Relaxed structures: I-4 Zr3Te(101) on Fm-3m Cu(110)

1 cell of Zr3Te(101) on 8 of Cu(110), with [11-1] along [3-3-2]; the film is strained by +4.0% and −3.9% in the plane and +0.1% along its normal. The learned potential PET-MAD placed the film on the substrate, for up to three pairs of terminations. DFT then relaxed up to 6 Å on each side of the interface, with the rest of the substrate held and the rest of the film rigid, and the same atoms of each slab alone.

The interface (80 Cu, 12 Te and 36 Zr atoms), relaxed in r2SCAN+rVV10:
128
Lattice="-7.5718 -3.5694 0 5.0479 -7.1388 0 0 0 40.32" pbc="T T F"
Cu -3.782 -8.925 6.803
Cu -1.258 -8.925 6.803
Cu -6.306 -5.356 6.803
Cu -3.782 -5.356 6.803
Cu -1.258 -5.356 6.803
Cu 1.266 -5.356 6.803
Cu -3.782 -1.787 6.803
Cu -1.258 -1.787 6.803
Cu -5.044 -7.141 7.938
Cu -2.52 -7.141 7.938
Cu 0.004 -7.141 7.938
Cu 2.528 -7.141 7.938
Cu -7.568 -3.571 7.938
Cu -5.044 -3.571 7.938
Cu -2.52 -3.571 7.938
Cu 0.004 -3.571 7.938
Cu -3.781 -8.923 9.235
Cu -1.257 -8.923 9.235
Cu -6.305 -5.354 9.235
Cu -3.781 -5.354 9.235
Cu -1.257 -5.354 9.235
Cu 1.267 -5.354 9.235
Cu -3.781 -1.785 9.235
Cu -1.257 -1.785 9.235
Cu -5.046 -7.139 10.47
Cu -2.523 -7.139 10.47
Cu 0.001 -7.139 10.47
Cu 2.525 -7.139 10.47
Cu -7.57 -3.57 10.47
Cu -5.046 -3.57 10.47
Cu -2.523 -3.57 10.47
Cu 0.001 -3.57 10.47
Cu -1.262 -8.924 11.709
Cu -3.786 -5.354 11.709
Cu -1.262 -5.354 11.709
Cu 1.262 -5.354 11.709
Cu 3.786 -5.354 11.709
Cu -3.786 -1.785 11.709
Cu -1.262 -1.785 11.709
Cu 1.262 -1.785 11.709
Cu -2.53 -10.692 12.98
Cu -2.531 -7.145 12.98
Cu -0.01 -7.137 12.984
Cu 2.532 -7.132 13.002
Cu -5.056 -3.561 12.953
Cu -2.528 -3.566 12.966
Cu -0.001 -3.575 12.97
Cu 2.535 -3.589 12.964
Cu 1.251 -8.924 14.206
Cu 1.268 -5.371 14.207
Cu -3.792 -5.34 14.2
Cu -1.26 -5.326 14.233
Cu -1.27 -1.8 14.229
Cu 1.254 -1.803 14.189
Cu -1.281 -8.896 14.259
Cu 3.782 -5.36 14.349
Cu -5.063 -7.102 15.449
Cu -5.123 -3.589 15.425
Cu -2.509 -7.055 15.489
Cu -0.017 -7.121 15.511
Cu 0.016 -3.574 15.487
Cu -2.533 -3.546 15.504
Cu 0.008 -0.055 15.451
Cu 2.516 -7.212 15.563
Cu 1.068 -9.013 16.649
Cu 1.345 -5.335 16.644
Cu -3.825 -5.295 16.666
Cu -1.454 -8.881 16.764
Cu -1.206 -5.26 16.775
Cu -1.179 -1.845 16.773
Cu 1.202 -1.815 16.75
Cu -3.816 -7.666 17.446
Cu 4.035 -6.41 17.45
Cu -5.079 -3.732 17.931
Cu -0.045 -7.053 18.042
Cu 2.358 -7.884 18.182
Cu 0.044 -3.64 18.206
Cu -2.554 -3.329 18.17
Cu -2.598 -5.758 18.613
Cu -5.296 -6.17 18.766
Zr 1.958 -5.495 19.166
Te -0.947 -9.212 19.536
Zr -0.191 -0.983 19.476
Zr -3.322 -7.715 20.178
Zr -0.706 -5.946 20.531
Zr -4.139 -4.416 20.495
Zr 1.629 -8.44 20.593
Te -1.462 -3.264 21.308
Zr 1.449 -3.243 21.338
Zr 2.557 -5.922 22.129
Zr -1.425 -9.614 22.296
Zr -2.914 -6.681 22.825
Te 0.113 -7.308 22.97
Te -5.144 -4.869 23.308
Zr -0.592 -1.338 23.309
Zr -3.361 -2.63 23.58
Zr -0.63 -4.679 23.949
Te -3.311 -9.089 24.401
Zr 1.917 -3.574 25.006
Zr 1.998 -6.992 25.255
Zr -1.039 -7.774 25.612
Zr -3.164 -5.164 25.633
Zr -6.383 -3.723 25.697
Zr -0.979 -2.481 26.196
Te -3.895 -2.443 26.488
Zr 0.143 -5.182 27.044
Zr 3.747 -5.325 27.241
Zr -5.365 -6 27.835
Te -2.337 -6.566 28.026
Te -0.042 -0.621 28.355
Zr 2.004 -7.702 28.468
Zr -0.818 -9.048 28.649
Zr -3.16 -3.98 29.033
Te 1.832 -4.843 29.376
Zr -0.585 -2.858 30.046
Zr -0.49 -6.23 30.256
Zr -3.54 -6.969 30.729
Zr -5.714 -4.448 30.717
Zr 3.782 -6.609 30.839
Zr -3.395 -1.723 31.251
Te -1.267 -8.85 31.596
Zr -2.29 -4.464 32.104
Zr 1.306 -4.484 32.174
Zr -0.436 -1.814 32.834
Zr -0.561 -6.642 33.24
Te -4.915 -5.637 33.287
Zr -3.331 -8.063 33.454
Te 2.493 -6.957 33.597

The strained slab of I-4 Zr3Te(101) alone (12 Te and 36 Zr atoms), relaxed in r2SCAN+rVV10:
48
Lattice="-7.5718 -3.5694 0 5.0479 -7.1388 0 0 0 28" pbc="T T F"
Te -0.855 -9.832 6.774
Zr 1.924 -5.692 6.912
Zr -3.242 -7.827 7.769
Zr 4.268 -7.483 7.764
Zr 1.234 -8.343 8.176
Zr -4.103 -4.564 8.28
Zr -0.632 -5.809 8.37
Te -1.557 -3.088 8.647
Zr 1.43 -3.296 9.003
Zr -1.45 -9.621 9.722
Zr 2.566 -5.908 9.773
Zr -2.964 -6.683 10.438
Te 0.108 -7.335 10.663
Zr -0.625 -1.323 10.921
Te -5.207 -4.882 10.952
Zr -3.362 -2.692 11.114
Zr -0.692 -4.647 11.492
Te -3.292 -9.115 12.016
Zr 1.894 -3.586 12.637
Zr 1.975 -7.004 12.885
Zr -1.061 -7.786 13.242
Zr -3.187 -5.177 13.263
Zr -6.406 -3.736 13.328
Zr -1.001 -2.493 13.826
Te -3.918 -2.455 14.118
Zr 0.12 -5.194 14.675
Zr 3.724 -5.338 14.871
Zr -5.388 -6.012 15.466
Te -2.36 -6.578 15.656
Te -0.065 -0.633 15.986
Zr 1.981 -7.715 16.099
Zr -0.84 -9.06 16.279
Zr -3.183 -3.992 16.664
Te 1.81 -4.855 17.007
Zr -0.607 -2.87 17.677
Zr -0.513 -6.242 17.886
Zr -5.736 -4.46 18.347
Zr -3.562 -6.981 18.36
Zr 3.76 -6.621 18.469
Zr -3.418 -1.736 18.882
Te -1.289 -8.862 19.227
Zr -2.313 -4.477 19.734
Zr 1.283 -4.497 19.804
Zr -0.458 -1.826 20.464
Zr -0.584 -6.655 20.87
Te -4.938 -5.649 20.918
Zr -3.354 -8.075 21.084
Te 2.471 -6.97 21.227

The interface (80 Cu, 12 Te and 36 Zr atoms), relaxed in r2SCAN+rVV10:
128
Lattice="-7.5718 -3.5694 0 5.0479 -7.1388 0 0 0 40.32" pbc="T T F"
Cu -3.782 -8.925 6.715
Cu -1.258 -8.925 6.715
Cu -6.306 -5.356 6.715
Cu -3.782 -5.356 6.715
Cu -1.258 -5.356 6.715
Cu 1.266 -5.356 6.715
Cu -3.782 -1.787 6.715
Cu -1.258 -1.787 6.715
Cu -5.044 -7.141 7.85
Cu -2.52 -7.141 7.85
Cu 0.004 -7.141 7.85
Cu 2.528 -7.141 7.85
Cu -7.568 -3.571 7.85
Cu -5.044 -3.571 7.85
Cu -2.52 -3.571 7.85
Cu 0.004 -3.571 7.85
Cu -3.781 -8.923 9.147
Cu -1.257 -8.923 9.147
Cu -6.305 -5.354 9.147
Cu -3.781 -5.354 9.147
Cu -1.257 -5.354 9.147
Cu 1.267 -5.354 9.147
Cu -3.781 -1.785 9.147
Cu -1.257 -1.785 9.147
Cu -5.046 -7.139 10.382
Cu -2.523 -7.139 10.382
Cu 0.001 -7.139 10.382
Cu 2.525 -7.139 10.382
Cu -7.57 -3.57 10.382
Cu -5.046 -3.57 10.382
Cu -2.523 -3.57 10.382
Cu 0.001 -3.57 10.382
Cu -1.262 -8.924 11.621
Cu -3.786 -5.354 11.621
Cu -1.262 -5.354 11.621
Cu 1.262 -5.354 11.621
Cu 3.786 -5.354 11.621
Cu -3.786 -1.785 11.621
Cu -1.262 -1.785 11.621
Cu 1.262 -1.785 11.621
Cu -5.045 -7.126 12.843
Cu 2.513 -7.158 12.866
Cu -2.522 -7.117 12.896
Cu -0.01 -7.142 12.906
Cu -5.051 -3.563 12.888
Cu -2.516 -3.567 12.904
Cu 0.01 -3.579 12.899
Cu -0.005 -0.003 12.882
Cu 3.781 -5.358 14.089
Cu -6.315 -5.335 14.131
Cu -1.257 -1.812 14.146
Cu -1.28 -8.926 14.155
Cu 1.26 -5.375 14.157
Cu -3.776 -5.3 14.162
Cu -1.249 -5.332 14.173
Cu -3.8 -1.807 14.159
Cu -5.04 -7.103 15.243
Cu 2.509 -7.192 15.321
Cu -0.029 -7.155 15.436
Cu -2.549 -7.101 15.376
Cu 5.018 -7.145 15.384
Cu -5.048 -3.558 15.423
Cu 0.036 -3.562 15.431
Cu -2.497 -3.558 15.481
Cu 3.712 -5.395 16.549
Cu -1.246 -8.962 16.671
Cu 1.201 -5.41 16.705
Cu -1.3 -5.346 16.732
Cu -6.316 -5.196 16.7
Cu -3.79 -1.84 16.697
Cu -1.225 -1.822 16.719
Cu -3.786 -5.189 16.812
Cu 2.465 -3.501 17.534
Cu 2.464 -7.22 17.716
Cu -2.573 -7.337 17.753
Cu -2.548 -10.566 17.905
Cu 0.014 -3.613 17.92
Cu -0.074 -7.185 17.991
Cu -2.489 -3.412 18.212
Cu -5.002 -3.269 18.25
Zr 2.833 -5.241 19.35
Zr -5.995 -5.503 19.463
Zr 1.416 -8.306 19.939
Te -2.987 -6.409 19.949
Zr -1.509 -8.976 20.192
Te -0.813 -0.497 20.268
Zr -3.936 -3.965 20.956
Te 0.874 -4.285 21.169
Zr -1.512 -2.726 21.902
Zr -1.004 -6.302 22.058
Zr 2.694 -6.457 22.417
Zr -4.2 -7.02 22.487
Zr -6.416 -4.481 22.474
Zr 0.77 -8.875 23.042
Te -2.154 -8.914 23.254
Zr -3.16 -4.474 23.935
Zr 0.438 -4.577 24.09
Zr -1.074 -1.698 24.661
Te -5.618 -5.834 24.852
Te 1.725 -7.027 25.181
Zr -1.278 -6.97 25.294
Zr -4.109 -8.314 25.484
Zr -6.425 -3.242 25.845
Te -1.505 -4.107 26.239
Zr -3.864 -2.134 26.896
Zr -3.783 -5.552 27.145
Zr 3.674 -7.294 27.523
Zr 0.752 -2.765 27.502
Zr 0.455 -5.853 27.587
Zr -1.712 -8.18 28.086
Te 2.943 -4.572 28.377
Zr -5.565 -3.721 28.982
Zr -2.078 -3.908 29.174
Zr 1.47 -8.214 29.711
Te -0.477 -1.588 29.85
Te -0.706 -6.352 30.212
Zr -3.728 -6.285 30.396
Zr 0.985 -4.036 30.65
Zr 3.734 -6.138 30.747
Te -3.977 -3.423 31.513
Zr -1.297 -8.57 31.903
Zr -6.383 -4.759 32.227
Zr -1.69 -1.974 32.4
Zr -1.853 -5.246 32.543
Zr 1.367 -6.492 32.589
Zr -4.251 -7.609 32.911
Te 0.4 -3.745 33.643
Zr 4.308 -6.614 33.696

The strained slab of I-4 Zr3Te(101) alone (12 Te and 36 Zr atoms), relaxed in r2SCAN+rVV10:
48
Lattice="-7.5718 -3.5694 0 5.0479 -7.1388 0 0 0 28" pbc="T T F"
Zr 2.952 -5.32 6.9
Te -3.033 -6.521 7.064
Te -0.891 -0.713 7.182
Zr 1.594 -2.276 7.356
Zr 1.188 -7.834 7.787
Zr -1.671 -9.086 8
Te 0.641 -4.778 8.321
Zr -3.848 -3.982 8.41
Zr -1.406 -2.725 9.301
Zr -1.318 -6.327 9.546
Zr -4.378 -7.07 9.753
Zr 2.925 -6.592 9.791
Zr -6.435 -4.46 9.892
Zr 0.706 -8.881 10.506
Te -2.2 -8.919 10.797
Zr -3.135 -4.46 11.355
Zr 0.453 -4.569 11.453
Zr -1.056 -1.685 12.088
Te -5.6 -5.821 12.279
Te 1.743 -7.014 12.608
Zr -1.259 -6.957 12.721
Zr -4.091 -8.301 12.911
Zr -6.407 -3.229 13.273
Te -1.487 -4.093 13.666
Zr -3.846 -2.121 14.323
Zr -3.765 -5.539 14.572
Zr 3.692 -7.281 14.95
Zr 0.77 -2.752 14.929
Zr 0.473 -5.84 15.014
Zr -1.694 -8.167 15.513
Te 2.962 -4.559 15.805
Zr -5.547 -3.708 16.409
Zr -2.059 -3.895 16.601
Zr 1.488 -8.201 17.139
Te -0.459 -1.575 17.277
Te -0.688 -6.338 17.639
Zr -3.71 -6.272 17.823
Zr 1.004 -4.023 18.077
Zr 3.752 -6.125 18.174
Te -3.959 -3.41 18.941
Zr -1.279 -8.557 19.331
Zr -6.365 -4.746 19.654
Zr -1.671 -1.961 19.827
Zr 1.385 -6.479 20.016
Zr -1.834 -5.232 19.97
Zr -4.233 -7.596 20.338
Zr 4.326 -6.601 21.123
Te 0.418 -3.732 21.07

The interface (80 Cu, 12 Te and 36 Zr atoms), relaxed in r2SCAN+rVV10:
128
Lattice="-7.5718 -3.5694 0 5.0479 -7.1388 0 0 0 40.32" pbc="T T F"
Cu -3.782 -8.925 6.713
Cu -1.258 -8.925 6.713
Cu -6.306 -5.356 6.713
Cu -3.782 -5.356 6.713
Cu -1.258 -5.356 6.713
Cu 1.266 -5.356 6.713
Cu -3.782 -1.787 6.713
Cu -1.258 -1.787 6.713
Cu -5.044 -7.141 7.849
Cu -2.52 -7.141 7.849
Cu 0.004 -7.141 7.849
Cu 2.528 -7.141 7.849
Cu -7.568 -3.571 7.849
Cu -5.044 -3.571 7.849
Cu -2.52 -3.571 7.849
Cu 0.004 -3.571 7.849
Cu -3.781 -8.923 9.146
Cu -1.257 -8.923 9.146
Cu -6.305 -5.354 9.146
Cu -3.781 -5.354 9.146
Cu -1.257 -5.354 9.146
Cu 1.267 -5.354 9.146
Cu -3.781 -1.785 9.146
Cu -1.257 -1.785 9.146
Cu -5.046 -7.139 10.381
Cu -2.523 -7.139 10.381
Cu 0.001 -7.139 10.381
Cu 2.525 -7.139 10.381
Cu -7.57 -3.57 10.381
Cu -5.046 -3.57 10.381
Cu -2.523 -3.57 10.381
Cu 0.001 -3.57 10.381
Cu -1.262 -8.924 11.619
Cu -3.786 -5.354 11.619
Cu -1.262 -5.354 11.619
Cu 1.262 -5.354 11.619
Cu 3.786 -5.354 11.619
Cu -3.786 -1.785 11.619
Cu -1.262 -1.785 11.619
Cu 1.262 -1.785 11.619
Cu -2.518 -10.698 12.883
Cu -2.526 -7.15 12.879
Cu -0.003 -7.134 12.9
Cu 2.517 -7.127 12.91
Cu -5.037 -3.557 12.878
Cu -2.524 -3.554 12.88
Cu -0.009 -3.573 12.885
Cu 2.514 -3.592 12.88
Cu -1.251 -8.923 14.129
Cu -6.303 -5.354 14.109
Cu -3.784 -5.368 14.088
Cu -1.269 -5.368 14.149
Cu -1.257 -1.745 14.128
Cu 1.265 -8.88 14.175
Cu 1.243 -5.364 14.181
Cu 3.776 -5.372 14.155
Cu -5.029 -3.553 15.349
Cu -2.533 -3.529 15.327
Cu -2.527 -10.691 15.393
Cu -2.508 -7.188 15.367
Cu -0.016 -3.559 15.372
Cu 2.538 -3.597 15.366
Cu 0.006 -7.134 15.473
Cu 2.494 -7.091 15.502
Cu -3.725 -5.367 16.521
Cu 1.227 -1.797 16.579
Cu -1.339 -1.739 16.617
Cu -1.239 -8.947 16.694
Cu -1.2 -5.35 16.662
Cu -3.764 -8.953 16.756
Cu 1.238 -8.836 16.8
Cu 1.289 -5.293 16.784
Cu -2.452 -3.66 17.706
Cu -2.462 -7.089 17.784
Cu -5.022 -6.972 17.78
Cu -5.045 -3.727 17.75
Cu -0.065 -3.451 17.864
Cu -0.045 -0.15 17.88
Cu 0.02 -6.951 18.128
Cu 2.532 -6.964 18.251
Zr -1.342 -9.131 19.462
Zr 1.188 -4.651 19.795
Te -3.545 -3.006 19.773
Zr -1.635 -5.444 19.948
Te -3.655 -7.458 20.056
Te 0.717 -1.164 20.687
Zr 0.85 -7.519 20.755
Zr 3.443 -6.352 21.61
Zr -1.459 -2.652 21.771
Zr -1.678 -7.916 22.338
Zr -5.093 -6.459 22.34
Zr -4.713 -3.386 22.338
Zr 0.477 -5.256 22.786
Te -2.464 -5.204 23.026
Zr 1.619 -7.987 23.697
Zr 0.134 -0.941 23.764
Zr 3.631 -5.202 24.46
Te -0.897 -9.352 24.699
Te 1.421 -3.39 24.976
Zr -1.582 -3.333 25.089
Zr -4.413 -4.677 25.279
Zr -1.681 -6.743 25.64
Te 3.239 -7.608 26.033
Zr 0.879 -5.636 26.691
Zr 0.96 -9.053 26.94
Zr -2.076 -9.836 27.297
Zr -4.202 -7.226 27.318
Zr 0.151 -2.216 27.382
Zr -2.016 -4.543 27.88
Te -4.932 -4.505 28.172
Zr -0.894 -7.232 28.702
Zr 2.737 -7.39 28.907
Zr 1.136 -4.517 29.497
Te -3.297 -8.648 29.681
Te -1.051 -2.662 30.097
Zr -4.04 -2.64 30.166
Zr -6.851 -3.983 30.413
Zr -4.179 -6.063 30.608
Te 0.772 -6.945 31.021
Zr -1.588 -5.015 31.66
Zr -1.527 -8.253 32.097
Zr 3.009 -5.498 32.247
Zr 1.017 -2.962 32.467
Zr -2.377 -1.429 32.458
Zr -4.522 -3.923 32.741
Te -7.441 -3.742 33.4
Zr -3.497 -6.548 33.567
Zr 0.389 -6.142 33.684

The strained slab of I-4 Zr3Te(101) alone (12 Te and 36 Zr atoms), relaxed in r2SCAN+rVV10:
48
Lattice="-7.5718 -3.5694 0 5.0479 -7.1388 0 0 0 28" pbc="T T F"
Te -3.457 -2.967 6.908
Zr -1.284 -9.277 7.16
Te -3.701 -7.619 7.157
Zr 0.932 -4.25 7.588
Zr -1.723 -5.503 7.724
Te 0.687 -1.237 8.133
Zr 0.828 -7.449 8.182
Zr 3.369 -6.277 9.111
Zr -1.592 -2.641 9.211
Zr -4.669 -3.369 9.635
Zr -1.728 -7.94 9.722
Zr -4.989 -6.559 9.71
Zr 0.412 -5.273 10.321
Te -2.512 -5.211 10.512
Zr 1.61 -7.992 11.122
Zr 0.147 -0.936 11.169
Zr 3.635 -5.199 11.887
Te -0.885 -9.354 12.081
Te 1.424 -3.376 12.391
Zr -1.578 -3.318 12.504
Zr -4.409 -4.662 12.693
Zr -1.678 -6.729 13.055
Te 3.242 -7.594 13.448
Zr 0.883 -5.621 14.106
Zr 0.964 -9.039 14.354
Zr -2.073 -9.821 14.712
Zr -4.198 -7.212 14.732
Zr 0.154 -2.201 14.797
Zr -2.013 -4.528 15.295
Te -4.929 -4.49 15.587
Zr -0.891 -7.218 16.116
Zr 2.74 -7.375 16.322
Zr 1.14 -4.502 16.912
Te -3.293 -8.634 17.096
Te -1.048 -2.648 17.512
Zr -4.037 -2.625 17.581
Zr -6.848 -3.968 17.828
Zr -4.175 -6.048 18.023
Te 0.775 -6.93 18.436
Zr -1.584 -5.001 19.075
Zr -1.524 -8.239 19.512
Zr 3.013 -5.484 19.662
Zr 1.021 -2.948 19.882
Zr -2.373 -1.415 19.872
Zr -4.519 -3.909 20.156
Te -7.437 -3.727 20.815
Zr -3.493 -6.534 20.982
Zr 0.392 -6.127 21.098
